Relaxed crystal structures

GeSb2Se5 (R-3m), relaxed in r2SCAN+rVV10:
{"group": "R-3m", "cell": {"a": 3.771, "c": 48.862}, "sites": [["Ge", "3a", 0, 0, 0], ["Sb", "6c", 0, 0, 0.2091], ["Se", "3b", 0, 0, 0.5], ["Se", "6c", 0, 0, 0.3037], ["Se", "6c", 0, 0, 0.4226]]}

GeSb2Se5 (P21/m), relaxed in r2SCAN+rVV10:
{"group": "P2_1/m", "cell": {"a": 20.11, "b": 3.908, "c": 5.956, "beta": 104.6}, "sites": [["Sb", "2e", 0.0882, 0.25, 0.0804], ["Se", "2e", 0.9822, 0.25, 0.7265], ["Se", "2e", 0.1413, 0.75, 0.8037], ["Ge", "2e", 0.2521, 0.75, 0.0554], ["Se", "2e", 0.2713, 0.25, 0.3146], ["Se", "2e", 0.3324, 0.75, 0.8266], ["Sb", "2e", 0.4247, 0.25, 0.0928], ["Se", "2e", 0.4723, 0.25, 0.7248]]}

GeSb2Se5 (C2/m), relaxed in r2SCAN+rVV10:
{"group": "C2/m", "cell": {"a": 14.61, "b": 3.912, "c": 15.989, "beta": 91.76}, "sites": [["Sb", "4i", 0.3307, 0, 0.0781], ["Se", "4i", 0.1545, 0, 0.0512], ["Se", "4i", 0.2938, 0.5, 0.2054], ["Ge", "4i", 0.4482, 0.5, 0.2584], ["Se", "4i", 0.5302, 0, 0.2054], ["Se", "4i", 0.4448, 0.5, 0.404], ["Sb", "4i", 0.2967, 0, 0.4042], ["Se", "4i", 0.3375, 0, 0.5632]]}

GeSb2Se5 (P-1), relaxed in r2SCAN+rVV10:
{"group": "P-1", "cell": {"a": 12.22, "b": 7.286, "c": 7.183, "alpha": 60.37, "beta": 120.16, "gamma": 101.53}, "sites": [["Sb", "2i", 0.1901, 0.1801, 0.1358], ["Sb", "2i", 0.1021, 0.479, 0.323], ["Se", "2i", 1.001, 0.2077, 0.7162], ["Se", "2i", 1.1048, 0.6795, 0.8951], ["Se", "2i", 0.347, 0.3981, 0.9677], ["Se", "2i", 0.3337, 0.8363, 1.3368], ["Ge", "2i", 0.4209, 0.066, 1.0793], ["Se", "2i", 0.6422, 1.0079, 0.2493]]}

GeSb2Se5 (C2/m), relaxed in r2SCAN+rVV10:
{"group": "I2/m", "cell": {"a": 20.105, "b": 3.906, "c": 12.931, "beta": 116.88}, "sites": [["Sb", "4i", 0.3439, 0, 0.292], ["Se", "4i", 0.2152, 0, 0.1089], ["Se", "4i", 0.379, 0.5, 0.1601], ["Ge", "4i", 0.509, 0.5, 0.2748], ["Se", "4i", 0.545, 0, 0.4035], ["Se", "4i", 0.5705, 0.5, 0.1591], ["Sb", "4i", 0.6833, 0, 0.2978], ["Se", "4i", 0.7026, 0, 0.1126]]}

GeSb2Se5 (Pbam), relaxed in r2SCAN+rVV10:
{"group": "Pbam", "cell": {"a": 11.174, "b": 9.105, "c": 3.908}, "sites": [["Ge", "2a", 0, 0, 0], ["Sb", "4h", 0.3159, 0.0586, 0.5], ["Se", "2c", 0, 0.5, 0], ["Se", "4g", 0.1732, 0.1846, 0], ["Se", "4h", 0.3971, 0.3529, 0.5]]}

GeSb2Se5 (C2/m), relaxed in r2SCAN+rVV10:
{"group": "C2/m", "cell": {"a": 16.166, "b": 7.075, "c": 8.54, "beta": 113.09}, "sites": [["Sb", "4i", 0.1745, 0, 0.0438], ["Sb", "4i", 0.5267, 0, 0.2476], ["Ge", "4i", 0.1761, 0, 0.6071], ["Se", "4i", 0.0607, 0, 0.3465], ["Se", "4i", 0.3059, 0, 0.5462], ["Se", "8j", 0.1696, 0.2501, 0.7927], ["Se", "4g", 0, 0.2522, 0]]}

GeSb2Se5 (P2/m), relaxed in r2SCAN+rVV10:
{"group": "P2/m", "cell": {"a": 40.193, "b": 3.903, "c": 5.943, "beta": 103.1}, "sites": [["Se", "2m", 0.7402, 0, 0.6841], ["Ge", "2m", 0.7915, 0, 0.9717], ["Ge", "2m", 0.6976, 0, 0.8999], ["Se", "2n", 0.7999, 0.5, 0.2267], ["Se", "2n", 0.702, 0.5, 0.1551], ["Se", "2m", 0.8317, 0, 0.7353], ["Se", "2m", 0.6458, 0, 0.6172], ["Sb", "2n", 0.877, 0.5, 0.9997], ["Sb", "2n", 0.6172, 0.5, 0.8875], ["Se", "2m", 0.9281, 0, 0.1659], ["Se", "2m", 0.5841, 0, 0.0991], ["Se", "2n", 0.9003, 0.5, 0.6214], ["Se", "2n", 0.5635, 0.5, 0.5422], ["Sb", "2m", 0.9512, 0, 0.7901], ["Sb", "2m", 0.5306, 0, 0.7575], ["Se", "1b", 0, 0.5, 0], ["Se", "1e", 0.5, 0.5, 0]]}

GeSb2Se5 (P21/m), relaxed in r2SCAN+rVV10:
{"group": "P2_1/m", "cell": {"a": 16.228, "b": 3.836, "c": 6.957, "beta": 97.95}, "sites": [["Ge", "2e", 0.0875, 0.25, 0.9519], ["Se", "2e", 0.0012, 0.25, 0.2264], ["Se", "2e", 0.1786, 0.75, 0.1358], ["Se", "2e", 0.1711, 0.25, 0.6607], ["Sb", "2e", 0.2722, 0.75, 0.8456], ["Se", "2e", 0.3866, 0.75, 0.5351], ["Se", "2e", 0.3933, 0.25, 0.0509], ["Sb", "2e", 0.4813, 0.25, 0.7428]]}

GeSb2Se5 (P21/m), relaxed in HSE06+D3:
{"group": "P2_1/m", "cell": {"a": 19.831, "b": 3.855, "c": 5.705, "beta": 104.22}, "sites": [["Sb", "2e", 0.0892, 0.25, 0.08], ["Se", "2e", 0.981, 0.25, 0.7203], ["Se", "2e", 0.1408, 0.75, 0.7864], ["Ge", "2e", 0.2515, 0.75, 0.0508], ["Se", "2e", 0.2704, 0.25, 0.3209], ["Se", "2e", 0.3341, 0.75, 0.8185], ["Sb", "2e", 0.4243, 0.25, 0.1015], ["Se", "2e", 0.4725, 0.25, 0.7188]]}

GeSb2Se5 (P21/c), relaxed in HSE06+D3:
{"group": "P2_1/c", "cell": {"a": 15.515, "b": 16.087, "c": 6.867, "beta": 90.47}, "sites": [["Ge", "4e", 0.0028, 0.2265, 0.4389], ["Ge", "4e", 0.0434, 0.0728, 0.1032], ["Sb", "4e", 0.3766, 0.0604, 0.4147], ["Sb", "4e", 0.3796, 0.5618, 0.4141], ["Sb", "4e", 0.3824, 0.6873, 0.9168], ["Sb", "4e", 0.3838, 0.1886, 0.899], ["Se", "4e", 0.0602, 0.0915, 0.4426], ["Se", "4e", 0.097, 0.7509, 0.8144], ["Se", "4e", 0.1009, 0.5552, 0.5028], ["Se", "4e", 0.1177, 0.1794, 0.9357], ["Se", "4e", 0.2792, 0.5644, 0.0789], ["Se", "4e", 0.2825, 0.0566, 0.0782], ["Se", "4e", 0.2821, 0.1818, 0.5659], ["Se", "4e", 0.2854, 0.6898, 0.5807], ["Se", "4e", 0.4965, 0.0642, 0.7546], ["Se", "4e", 0.4955, 0.1896, 0.2474]]}

GeSb2Se5 (Pnma), relaxed in r2SCAN+rVV10:
{"group": "Pnma", "cell": {"a": 11.59, "b": 3.907, "c": 20.105}, "sites": [["Sb", "4c", 0.2907, 0.25, 0.1203], ["Se", "4c", 0.1098, 0.25, 0.0438], ["Se", "4c", 0.1567, 0.75, 0.1932], ["Ge", "4c", 0.2766, 0.75, 0.2878], ["Se", "4c", 0.4055, 0.25, 0.2874], ["Se", "4c", 0.1583, 0.75, 0.3832], ["Sb", "4c", 0.295, 0.25, 0.4561], ["Se", "4c", 0.1168, 0.25, 0.5338]]}

GeSb2Se5 (P-1), relaxed in r2SCAN+rVV10:
{"group": "P-1", "cell": {"a": 7.349, "b": 7.716, "c": 8.783, "alpha": 101.26, "beta": 101.76, "gamma": 107.51}, "sites": [["Ge", "2i", 0.1516, 0.1604, 0.4552], ["Sb", "2i", 0.2253, 0.6404, 0.6992], ["Sb", "2i", 0.3947, 0.1999, 0.8778], ["Se", "2i", 0.0453, 0.231, 0.2116], ["Se", "2i", 0.0942, 0.8287, 0.4016], ["Se", "2i", 0.2532, 0.5523, 0.9763], ["Se", "2i", 0.4454, 0.0697, 0.1971], ["Se", "2i", 0.4709, 0.3448, 0.628]]}

GeSb2Se5 (P-1), relaxed in HSE06+D3:
{"group": "P-1", "cell": {"a": 7.118, "b": 7.58, "c": 8.509, "alpha": 102.19, "beta": 100.61, "gamma": 107.98}, "sites": [["Ge", "2i", 0.1556, 0.1603, 0.449], ["Sb", "2i", 0.228, 0.6377, 0.6924], ["Sb", "2i", 0.3879, 0.2, 0.8768], ["Se", "2i", 0.0406, 0.2274, 0.2012], ["Se", "2i", 0.0963, 0.8245, 0.3991], ["Se", "2i", 0.2503, 0.5475, 0.9739], ["Se", "2i", 0.4357, 0.0665, 0.1959], ["Se", "2i", 0.4812, 0.3519, 0.6278]]}
